Relaxed crystal structures

NbO2F (P4/mmm), relaxed in r2SCAN+rVV10:
{"group": "P4/mmm", "cell": {"a": 3.849, "c": 4.078}, "sites": [["Nb", "1a", 0, 0, 0], ["O", "2f", 0, 0.5, 0], ["F", "1b", 0, 0, 0.5]]}

NbOBr2F (Cmcm), relaxed in r2SCAN+rVV10:
{"group": "Cmcm", "cell": {"a": 15.274, "b": 5.595, "c": 5.584}, "sites": [["Nb", "4c", 0, 0.2233, 0.25], ["O", "4a", 0, 0, 0], ["F", "4b", 0, 0.5, 0], ["Br", "8g", 0.1615, 0.2601, 0.25]]}

NbOCl2F (Cmcm), relaxed in r2SCAN+rVV10:
{"group": "Cmcm", "cell": {"a": 14.002, "b": 5.594, "c": 5.589}, "sites": [["Nb", "4c", 0, 0.2239, 0.25], ["O", "4a", 0, 0, 0], ["F", "4b", 0, 0.5, 0], ["Cl", "8g", 0.1641, 0.2726, 0.25]]}

NbOCl2F (Cmc21), relaxed in r2SCAN+rVV10:
{"group": "Cmc2_1", "cell": {"a": 14.067, "b": 5.515, "c": 5.516}, "sites": [["Nb", "4a", 0, 0.225, 0], ["O", "4a", 0, 0.0414, 0.2827], ["Cl", "8b", 0.1633, 0.2715, 0.9828], ["F", "4a", 0, 0.4553, 0.6933]]}

NbVO2F6 (Amm2), relaxed in r2SCAN+rVV10:
{"group": "Amm2", "cell": {"a": 5.526, "b": 8.032, "c": 5.572}, "sites": [["Nb", "2a", 0, 0, 0.24], ["V", "2b", 0.5, 0, 0.8065], ["O", "4c", 0.2616, 0, 0.9916], ["F", "4c", 0.2424, 0, 0.484], ["F", "4d", 0, 0.2326, 0.2225], ["F", "4e", 0.5, 0.2048, 0.7066]]}

NbOBrF2 (P21), relaxed in r2SCAN+rVV10:
{"group": "P2_1", "cell": {"a": 5.492, "b": 5.522, "c": 7.444, "beta": 96.88}, "sites": [["Nb", "2a", 0.227, 0, 0.0066], ["O", "2a", 0.0423, 0.2841, -0.0018], ["F", "2a", 0.4524, 0.6909, 0.0026], ["Br", "2a", 0.3408, 0.9871, 0.3364], ["F", "2a", 0.2459, 0.9781, 0.7583]]}

AgNbOF4 (C2), relaxed in r2SCAN+rVV10:
{"group": "C2", "cell": {"a": 9.35, "b": 3.965, "c": 6.15, "beta": 121.29}, "sites": [["Ag", "2a", 0, 0.15, 0], ["Nb", "2b", 0, 0.6944, 0.5], ["O", "2b", 0, 0.1439, 0.5], ["F", "4c", 0.1076, 0.6363, 0.304], ["F", "4c", 0.2098, 0.6274, 0.8125]]}

NbOCl2F (P-1), relaxed in r2SCAN+rVV10:
{"group": "P-1", "cell": {"a": 7.799, "b": 7.783, "c": 7.578, "alpha": 104.84, "beta": 104.86, "gamma": 90}, "sites": [["Nb", "2i", 0.2344, 0.24, -0.0017], ["Nb", "2i", 0.7653, 0.2405, 0.0003], ["O", "2i", -0.0003, 0.295, -0.001], ["O", "2i", 0.2114, -0.0003, -0.0012], ["F", "2i", 0.4998, 0.2136, -0.0007], ["F", "2i", 0.2973, 0.4997, -0.0013], ["Cl", "2i", 0.3409, 0.3384, 0.3238], ["Cl", "2i", 0.1788, 0.1757, 0.6722], ["Cl", "2i", 0.8213, 0.3389, 0.3262], ["Cl", "2i", 0.6583, 0.1762, 0.6745]]}

NbOCl2F (P-421m), relaxed in r2SCAN+rVV10:
{"group": "P-42_1m", "cell": {"a": 10.652, "c": 3.856}, "sites": [["Nb", "4e", 0.1135, 0.6135, 0.292], ["O", "4e", 0.1, 0.6, 0.7539], ["F", "4e", 0.0804, 0.4196, 0.2483], ["Cl", "8f", 0.3253, 0.5913, 0.2485]]}
